Relaxed point defects in Ca4ZrN4 (P-1)

Each is one defect in a periodic cell, named by the atoms that it adds and removes. Nearby atoms may have rearranged, and its site needn't be the most stable one. Unless it was free, the lattice is the bulk crystal's, which may come from another functional.

H in place of one N atom (Ca24HN23Zr6, charge +2), loosely relaxed in r2SCAN:
54
Lattice="8.3603 5.696 -0.0012 0.8169 -5.4453 -8.7593 -0.8204 5.9407 -8.7665" pbc="T T T"
N 4.135 3.379 -14.271
N 8.362 6.019 -14.159
Ca 2.016 1.782 -13.976
Ca 6.334 4.592 -13.781
Ca 5.108 1.854 -12.494
Ca 7.335 7.552 -12.49
Ca 1 -1.065 -12.291
Ca 3.277 4.635 -12.32
N 3.067 0.42 -12.12
N 1.145 3.085 -12.083
N 7.253 3.1 -12.072
N 5.263 6.132 -12.124
Zr 2.33 1.888 -10.81
Zr 8.403 1.882 -10.804
Zr 4.54 7.609 -10.805
N 1.754 -2.638 -10.476
Ca 3.705 -1.271 -10.539
N 4.022 3.095 -10.503
Ca -0.079 4.443 -10.515
Ca 6.025 4.486 -10.503
N 6.261 8.77 -10.489
N 1.501 1.04 -9.111
N 7.401 1.095 -9.136
N 3.554 6.974 -9.105
Ca 5.166 1.781 -8.855
Ca 1.25 7.277 -8.816
Ca 7.501 7.339 -8.821
Ca 0.858 -1.179 -8.703
Ca 3.189 4.606 -8.71
Ca 5.543 10.177 -8.731
H 4.783 -0.646 -8.419
N 0.86 4.977 -8.405
N 6.937 5.072 -8.394
N 2.132 -2.559 -7.017
Ca 8.439 1.723 -7.043
Ca 2.31 1.791 -7.029
N 4.349 3.099 -7.038
Ca 4.617 7.394 -7.05
N 6.584 8.814 -7.035
Zr 3.783 -1.423 -6.716
Zr -0.067 4.286 -6.698
Zr 6.041 4.302 -6.699
N 3.103 0.027 -5.462
N 7.229 3.086 -5.452
N 1.092 3.081 -5.419
N 5.301 5.763 -5.385
Ca 5.092 1.6 -5.18
Ca 7.329 7.249 -5.215
Ca 0.995 -1.366 -5.03
Ca 3.252 4.348 -5.041
Ca 2.023 1.597 -3.723
Ca 6.332 4.396 -3.538
N -0.008 0.186 -3.364
N 4.179 2.882 -3.297

H in place of one N atom (Ca24HN23Zr6), loosely relaxed in r2SCAN:
54
Lattice="8.3603 5.696 -0.0012 0.8169 -5.4453 -8.7593 -0.8204 5.9407 -8.7665" pbc="T T T"
N 4.096 3.329 -14.168
N 8.366 5.986 -14.106
Ca 2.012 1.777 -13.924
Ca 6.291 4.581 -13.781
Ca 5.104 1.76 -12.392
Ca 7.31 7.549 -12.438
Ca 1.002 -1.081 -12.274
Ca 3.264 4.61 -12.246
N 2.964 0.41 -12.131
N 5.271 6.114 -12.095
N 1.109 3.086 -12.03
N 7.236 3.099 -12.029
Zr 2.291 1.869 -10.782
Zr 8.437 1.897 -10.764
Zr 4.515 7.589 -10.798
H 5.682 0.119 -10.709
N 1.793 -2.621 -10.499
Ca 3.807 -1.213 -10.547
N 4 3.056 -10.461
Ca -0.105 4.434 -10.463
Ca 6.007 4.471 -10.473
N 6.228 8.765 -10.457
N 1.397 1.055 -9.106
N 3.548 6.873 -9.122
N 7.644 1.241 -8.983
Ca 5.295 1.685 -8.869
Ca 1.238 7.288 -8.801
Ca 7.438 7.331 -8.785
Ca 0.874 -1.214 -8.693
Ca 7.133 -1.071 -8.732
Ca 3.186 4.55 -8.686
N 0.872 4.958 -8.367
N 6.935 5.054 -8.373
N 2.129 -2.57 -6.99
Ca 2.341 1.728 -7.049
N 4.343 3.104 -7.024
Ca 4.564 7.441 -7.047
N 6.571 8.81 -7.021
Ca 8.462 1.741 -6.91
Zr -0.079 4.267 -6.673
Zr 6.031 4.295 -6.677
Zr 3.785 -1.432 -6.613
N 3.06 0.004 -5.361
N 1.09 3.037 -5.429
N 7.208 3.107 -5.389
N 5.27 5.773 -5.402
Ca 5.102 1.547 -5.213
Ca 7.297 7.251 -5.183
Ca 3.233 4.315 -5.05
Ca 0.978 -1.359 -4.969
Ca 2.027 1.588 -3.703
Ca 6.249 4.416 -3.473
N 4.155 2.808 -3.33
N 8.337 5.859 -3.32

H in place of one N atom (Ca24HN23Zr6, charge +1, atomic moments summing to 0.3 μB), relaxed in r2SCAN:
54
Lattice="8.3603 5.696 -0.0012 0.8169 -5.4453 -8.7593 -0.8204 5.9407 -8.7665" pbc="T T T"
Ca 6.315 4.78 -17.453
N 4.096 3.32 -14.223
N 8.365 6.022 -14.187
Ca 2.014 1.805 -13.994
Ca 6.27 4.644 -13.877
Ca 5.102 1.847 -12.496
Ca 7.325 7.549 -12.502
Ca 0.976 -1.062 -12.338
Ca 3.256 4.624 -12.296
N 3.037 0.415 -12.148
N 1.127 3.091 -12.077
N 7.239 3.111 -12.123
N 5.266 6.123 -12.12
Zr 8.403 1.892 -10.866
Zr 2.318 1.885 -10.824
Zr 4.533 7.611 -10.828
Ca 3.689 -1.289 -10.601
N 1.744 -2.629 -10.516
N 4.023 3.071 -10.498
Ca -0.104 4.456 -10.512
Ca 6.027 4.463 -10.517
N 6.245 8.784 -10.5
N 7.435 1.109 -9.212
N 1.447 1.075 -9.129
N 3.574 6.913 -9.132
Ca 5.204 1.736 -8.811
Ca 1.269 7.315 -8.833
Ca 7.466 7.336 -8.847
Ca 0.89 -1.178 -8.709
Ca 3.176 4.578 -8.726
N 0.855 5.005 -8.412
N 6.948 5.054 -8.405
Ca 8.401 1.703 -7.071
Ca 4.592 7.395 -7.065
N 6.584 8.798 -7.058
N 2.143 -2.553 -7.038
Ca 2.305 1.773 -7.049
N 4.333 3.113 -7.046
H 5.749 -0.106 -6.921
Zr 3.832 -1.4 -6.675
Zr -0.073 4.283 -6.718
Zr 6.04 4.297 -6.712
N 1.094 3.073 -5.45
N 7.228 3.088 -5.465
N 3.069 0.018 -5.427
N 5.294 5.767 -5.408
Ca 5.118 1.538 -5.246
Ca 7.314 7.255 -5.243
Ca 1.006 -1.37 -5.065
Ca 3.25 4.337 -5.068
Ca 2.023 1.584 -3.749
Ca 6.32 4.392 -3.555
N 8.346 5.87 -3.408
N 4.169 2.86 -3.338

H in place of one N atom (Ca24HN23Zr6, charge +2), relaxed in HSE06:
54
Lattice="8.3603 5.696 -0.0012 0.8169 -5.4453 -8.7593 -0.8204 5.9407 -8.7665" pbc="T T T"
N 4.134 3.377 -14.27
N 8.359 6.016 -14.164
Ca 2.006 1.776 -13.963
Ca 6.335 4.593 -13.78
Ca 5.107 1.847 -12.493
Ca 7.331 7.55 -12.49
Ca 1 -1.071 -12.302
Ca 3.281 4.636 -12.319
N 3.067 0.421 -12.117
N 1.144 3.084 -12.078
N 7.251 3.096 -12.069
N 5.26 6.135 -12.119
Zr 2.335 1.892 -10.815
Zr 8.401 1.883 -10.808
Zr 4.542 7.616 -10.808
N 1.741 -2.639 -10.471
Ca 3.692 -1.281 -10.548
N 4.02 3.097 -10.507
Ca -0.073 4.442 -10.51
Ca 6.027 4.487 -10.5
N 6.26 8.773 -10.492
N 1.509 1.039 -9.125
N 7.404 1.097 -9.144
N 3.562 6.976 -9.116
Ca 5.181 1.806 -8.859
Ca 1.261 7.278 -8.819
Ca 7.5 7.336 -8.824
Ca 0.86 -1.173 -8.694
Ca 3.182 4.604 -8.715
Ca 5.568 10.18 -8.731
H 4.772 -0.651 -8.409
N 0.856 4.981 -8.393
N 6.935 5.072 -8.384
Ca 4.619 7.401 -7.059
N 2.132 -2.569 -7.015
Ca 8.427 1.722 -7.039
Ca 2.315 1.793 -7.039
N 4.356 3.104 -7.038
N 6.594 8.813 -7.034
Zr 3.769 -1.437 -6.698
Zr -0.066 4.284 -6.693
Zr 6.044 4.301 -6.697
N 3.1 0.023 -5.464
N 7.226 3.088 -5.453
N 1.097 3.079 -5.425
N 5.302 5.764 -5.394
Ca 5.088 1.6 -5.175
Ca 7.329 7.251 -5.212
Ca 0.991 -1.366 -5.027
Ca 3.257 4.352 -5.041
Ca 2.014 1.595 -3.721
Ca 6.33 4.398 -3.545
N -0.012 0.187 -3.358
N 4.178 2.88 -3.296

H in place of one N atom (Ca24HN23Zr6, charge +1, atomic moments summing to 0.3 μB), loosely relaxed in HSE06:
54
Lattice="8.3603 5.696 -0.0012 0.8169 -5.4453 -8.7593 -0.8204 5.9407 -8.7665" pbc="T T T"
Ca 6.34 4.784 -17.46
N 4.089 3.323 -14.227
N 8.363 6.016 -14.192
Ca 2.009 1.798 -13.985
Ca 6.269 4.642 -13.873
Ca 5.097 1.846 -12.499
Ca 7.323 7.548 -12.504
Ca 0.974 -1.068 -12.345
Ca 3.262 4.623 -12.29
N 3.037 0.414 -12.143
N 1.131 3.084 -12.071
N 7.238 3.106 -12.114
N 5.263 6.129 -12.113
Zr 8.405 1.895 -10.862
Zr 2.323 1.882 -10.823
Zr 4.534 7.617 -10.827
Ca 3.681 -1.294 -10.611
N 1.743 -2.632 -10.515
N 4.019 3.069 -10.498
Ca -0.1 4.453 -10.514
Ca 6.026 4.466 -10.517
N 6.243 8.783 -10.502
N 7.437 1.114 -9.213
N 1.453 1.075 -9.137
N 3.578 6.916 -9.14
Ca 5.215 1.756 -8.813
Ca 1.278 7.315 -8.828
Ca 7.463 7.328 -8.848
Ca 0.896 -1.174 -8.708
Ca 3.167 4.579 -8.729
N 0.846 5.007 -8.406
N 6.949 5.048 -8.397
Ca 8.399 1.706 -7.065
Ca 2.31 1.776 -7.055
Ca 4.593 7.398 -7.07
N 6.591 8.8 -7.062
N 2.149 -2.552 -7.034
N 4.341 3.119 -7.049
H 5.729 -0.115 -6.929
Zr 3.826 -1.407 -6.669
Zr -0.073 4.282 -6.718
Zr 6.041 4.299 -6.709
N 1.096 3.076 -5.458
N 7.226 3.092 -5.468
N 3.069 0.008 -5.429
N 5.296 5.766 -5.413
Ca 5.111 1.539 -5.241
Ca 7.31 7.261 -5.241
Ca 1.003 -1.371 -5.055
Ca 3.256 4.338 -5.07
Ca 2.016 1.582 -3.758
Ca 6.32 4.393 -3.558
N 8.342 5.877 -3.402
N 4.166 2.858 -3.333

H in place of one N atom (Ca24HN23Zr6), relaxed in HSE06:
54
Lattice="8.3603 5.696 -0.0012 0.8169 -5.4453 -8.7593 -0.8204 5.9407 -8.7665" pbc="T T T"
N 4.094 3.327 -14.163
N 8.362 5.987 -14.118
Ca 2.009 1.768 -13.916
Ca 6.292 4.582 -13.781
Ca 5.102 1.755 -12.385
Ca 7.308 7.545 -12.439
Ca 1.001 -1.077 -12.284
Ca 3.266 4.611 -12.243
N 2.963 0.412 -12.129
N 5.269 6.116 -12.093
N 1.112 3.085 -12.031
N 7.234 3.099 -12.028
Zr 2.297 1.873 -10.787
Zr 8.43 1.898 -10.771
Zr 4.52 7.592 -10.801
H 5.684 0.117 -10.7
Ca 3.793 -1.226 -10.56
N 1.774 -2.621 -10.5
N 3.993 3.065 -10.463
Ca -0.097 4.428 -10.457
Ca 6.01 4.475 -10.469
N 6.23 8.76 -10.459
N 1.405 1.063 -9.117
N 3.557 6.874 -9.131
N 7.64 1.238 -9
Ca 5.305 1.718 -8.876
Ca 1.245 7.292 -8.808
Ca 7.442 7.324 -8.786
Ca 0.877 -1.204 -8.688
Ca 7.159 -1.076 -8.734
Ca 3.177 4.554 -8.682
N 0.866 4.967 -8.356
N 6.936 5.052 -8.362
Ca 2.343 1.734 -7.052
N 2.125 -2.579 -6.986
N 4.351 3.109 -7.022
Ca 4.569 7.442 -7.048
N 6.583 8.805 -7.017
Ca 8.452 1.738 -6.927
Zr -0.077 4.265 -6.672
Zr 6.034 4.297 -6.673
Zr 3.765 -1.448 -6.585
N 3.052 0 -5.359
N 1.091 3.04 -5.432
N 7.208 3.102 -5.397
N 5.275 5.772 -5.403
Ca 5.092 1.547 -5.208
Ca 7.3 7.249 -5.175
Ca 3.238 4.319 -5.05
Ca 0.971 -1.361 -4.964
Ca 2.022 1.59 -3.701
Ca 6.254 4.41 -3.478
N 4.155 2.802 -3.329
N 8.339 5.86 -3.311
